Relaxed crystal structures

FePtTe3 (Pc), relaxed in r2SCAN:
{"group": "Pc", "cell": {"a": 9.863, "b": 4.034, "c": 6.985, "beta": 90.47}, "sites": [["Fe", "2a", 0, 0.2176, 0], ["Pt", "2a", 0.4018, 0.2509, 0.3183], ["Te", "2a", 0.2631, 0.2481, 0.9839], ["Te", "2a", 0.5435, 0.2529, 0.6527], ["Te", "2a", 0.891, 0.2694, 0.3296]]}

Re2FePt (P-6m2), relaxed in r2SCAN:
{"group": "P-6m2", "cell": {"a": 2.733, "c": 8.725}, "sites": [["Fe", "1a", 0, 0, 0], ["Re", "2h", "1/3", "2/3", 0.24], ["Pt", "1b", 0, 0, 0.5]]}

PtCrTe2 (C2/m), relaxed in r2SCAN:
{"group": "C2/m", "cell": {"a": 8.397, "b": 4.022, "c": 5.761, "beta": 103.28}, "sites": [["Pt", "2a", 0, 0, 0], ["Cr", "2c", 0, 0, 0.5], ["Te", "4i", 0.3459, 0, 0.7417]]}

MgPtTe2 (C2/m), no spin, relaxed in r2SCAN:
{"group": "C2/m", "cell": {"a": 9.309, "b": 4.056, "c": 5.643, "beta": 105.7}, "sites": [["Pt", "2a", 0, 0, 0], ["Mg", "2c", 0, 0, 0.5], ["Te", "4i", 0.3471, 0, 0.7509]]}

Pt2Cr3Te4 (P3m1), relaxed in r2SCAN:
{"group": "P3m1", "cell": {"a": 4.163, "c": 14.914}, "sites": [["Cr", "1b", "1/3", "2/3", 0.5], ["Pt", "1c", "2/3", "1/3", 0.5004], ["Cr", "1a", 0, 0, 0.599], ["Cr", "1a", 0, 0, 0.4015], ["Te", "1b", "1/3", "2/3", 0.686], ["Te", "1b", "1/3", "2/3", 0.3143], ["Pt", "1b", "1/3", "2/3", -0.0052], ["Te", "1a", 0, 0, 0.0827], ["Te", "1c", "2/3", "1/3", 0.907]]}

Pt3Cr3Te4 (Cmmm), relaxed in r2SCAN:
{"group": "Cmmm", "cell": {"a": 7.735, "b": 8.188, "c": 7.441}, "sites": [["Pt", "2a", 0, 0, 0], ["Pt", "4e", 0.25, 0.25, 0], ["Cr", "2d", 0, 0, 0.5], ["Cr", "4f", 0.25, 0.25, 0.5], ["Te", "8o", 0.2606, 0, 0.2436]]}

Mg3Pt3Te4 (Cmmm), no spin, relaxed in r2SCAN:
{"group": "Cmmm", "cell": {"a": 8.143, "b": 8.297, "c": 7.701}, "sites": [["Pt", "2a", 0, 0, 0], ["Pt", "4e", 0.25, 0.25, 0], ["Mg", "2d", 0, 0, 0.5], ["Mg", "4f", 0.25, 0.25, 0.5], ["Te", "8o", 0.2566, 0, 0.2247]]}

FePtIrTe5 (P3m1), relaxed in r2SCAN:
{"group": "P3m1", "cell": {"a": 4.021, "c": 15.365}, "sites": [["Ir", "1a", 0, 0, 0], ["Te", "1b", "1/3", "2/3", 0.0863], ["Te", "1c", "2/3", "1/3", 0.9141], ["Fe", "1b", "1/3", "2/3", 0.257], ["Te", "1a", 0, 0, 0.3288], ["Te", "1c", "2/3", "1/3", 0.5555], ["Pt", "1a", 0, 0, 0.6459], ["Te", "1b", "1/3", "2/3", 0.7345]]}

Pt2CrTe2 (R3m), relaxed in r2SCAN:
{"group": "R3m", "cell": {"a": 4.012, "c": 25.988}, "sites": [["Cr", "3a", 0, 0, 0], ["Te", "3a", 0, 0, 0.1028], ["Te", "3a", 0, 0, 0.897], ["Pt", "3a", 0, 0, 0.3853], ["Pt", "3a", 0, 0, 0.2819]]}

FePt2Cr2Te4 (P3m1), relaxed in r2SCAN:
{"group": "P3m1", "cell": {"a": 4.161, "c": 14.865}, "sites": [["Fe", "1b", "1/3", "2/3", 0.5], ["Pt", "1c", "2/3", "1/3", 0.5082], ["Cr", "1a", 0, 0, 0.6035], ["Cr", "1a", 0, 0, 0.4151], ["Te", "1b", "1/3", "2/3", 0.688], ["Te", "1b", "1/3", "2/3", 0.3238], ["Pt", "1b", "1/3", "2/3", 1.0005], ["Te", "1a", 0, 0, 0.0889], ["Te", "1c", "2/3", "1/3", 0.9121]]}

CuFePtCr2Te4 (P3m1), relaxed in r2SCAN:
{"group": "P3m1", "cell": {"a": 4.105, "c": 14.922}, "sites": [["Fe", "1b", "1/3", "2/3", 0.5], ["Cu", "1c", "2/3", "1/3", 0.491], ["Cr", "1a", 0, 0, 0.5783], ["Cr", "1a", 0, 0, 0.4006], ["Te", "1b", "1/3", "2/3", 0.6736], ["Te", "1b", "1/3", "2/3", 0.3149], ["Pt", "1b", "1/3", "2/3", 0.991], ["Te", "1a", 0, 0, 0.0809], ["Te", "1c", "2/3", "1/3", 0.9012]]}

FePtCr2RhTe4 (P3m1), relaxed in r2SCAN:
{"group": "P3m1", "cell": {"a": 4.142, "c": 14.883}, "sites": [["Fe", "1b", "1/3", "2/3", 0.5], ["Rh", "1c", "2/3", "1/3", 0.5006], ["Cr", "1a", 0, 0, 0.5944], ["Cr", "1a", 0, 0, 0.4063], ["Te", "1b", "1/3", "2/3", 0.6778], ["Te", "1b", "1/3", "2/3", 0.3226], ["Pt", "1b", "1/3", "2/3", 0.9951], ["Te", "1a", 0, 0, 0.084], ["Te", "1c", "2/3", "1/3", 0.9062]]}

CuPtCr3Te4 (P3m1), relaxed in r2SCAN:
{"group": "P3m1", "cell": {"a": 4.107, "c": 15.012}, "sites": [["Cr", "1b", "1/3", "2/3", 0.5], ["Cu", "1c", "2/3", "1/3", 0.5003], ["Cr", "1a", 0, 0, 0.5926], ["Cr", "1a", 0, 0, 0.4076], ["Te", "1b", "1/3", "2/3", 0.6822], ["Te", "1b", "1/3", "2/3", 0.318], ["Pt", "1b", "1/3", "2/3", -0.0051], ["Te", "1a", 0, 0, 0.084], ["Te", "1c", "2/3", "1/3", 0.9059]]}

FePdPtCr2Te4 (P3m1), relaxed in r2SCAN:
{"group": "P3m1", "cell": {"a": 4.184, "c": 14.758}, "sites": [["Fe", "1b", "1/3", "2/3", 0.5], ["Pd", "1c", "2/3", "1/3", 0.5057], ["Cr", "1a", 0, 0, 0.602], ["Cr", "1a", 0, 0, 0.4156], ["Te", "1b", "1/3", "2/3", 0.6837], ["Te", "1b", "1/3", "2/3", 0.3252], ["Pt", "1b", "1/3", "2/3", -0.0001], ["Te", "1a", 0, 0, 0.0882], ["Te", "1c", "2/3", "1/3", 0.9116]]}

FePdPt9Cr2Te20 (P3m1), relaxed in r2SCAN:
{"group": "P3m1", "cell": {"a": 4.077, "c": 58.525}, "sites": [["Fe", "1b", "1/3", "2/3", 0.4993], ["Pd", "1c", "2/3", "1/3", 0.5028], ["Cr", "1a", 0, 0, 0.5271], ["Cr", "1a", 0, 0, 0.4783], ["Te", "1b", "1/3", "2/3", 0.5488], ["Te", "1b", "1/3", "2/3", 0.4544], ["Pt", "1b", "1/3", "2/3", 0], ["Pt", "1b", "1/3", "2/3", 0.0928], ["Pt", "1b", "1/3", "2/3", 0.1854], ["Pt", "1b", "1/3", "2/3", 0.2787], ["Pt", "1b", "1/3", "2/3", 0.3714], ["Pt", "1b", "1/3", "2/3", 0.6286], ["Pt", "1b", "1/3", "2/3", 0.7212], ["Pt", "1b", "1/3", "2/3", 0.8145], ["Pt", "1b", "1/3", "2/3", 0.9072], ["Te", "1a", 0, 0, 0.0231], ["Te", "1a", 0, 0, 0.1159], ["Te", "1a", 0, 0, 0.2085], ["Te", "1a", 0, 0, 0.3017], ["Te", "1a", 0, 0, 0.3948], ["Te", "1a", 0, 0, 0.6514], ["Te", "1a", 0, 0, 0.7443], ["Te", "1a", 0, 0, 0.8377], ["Te", "1a", 0, 0, 0.9303], ["Te", "1c", "2/3", "1/3", 0.9769], ["Te", "1c", "2/3", "1/3", 0.0696], ["Te", "1c", "2/3", "1/3", 0.1622], ["Te", "1c", "2/3", "1/3", 0.2556], ["Te", "1c", "2/3", "1/3", 0.3486], ["Te", "1c", "2/3", "1/3", 0.6051], ["Te", "1c", "2/3", "1/3", 0.6981], ["Te", "1c", "2/3", "1/3", 0.7915], ["Te", "1c", "2/3", "1/3", 0.8841]]}
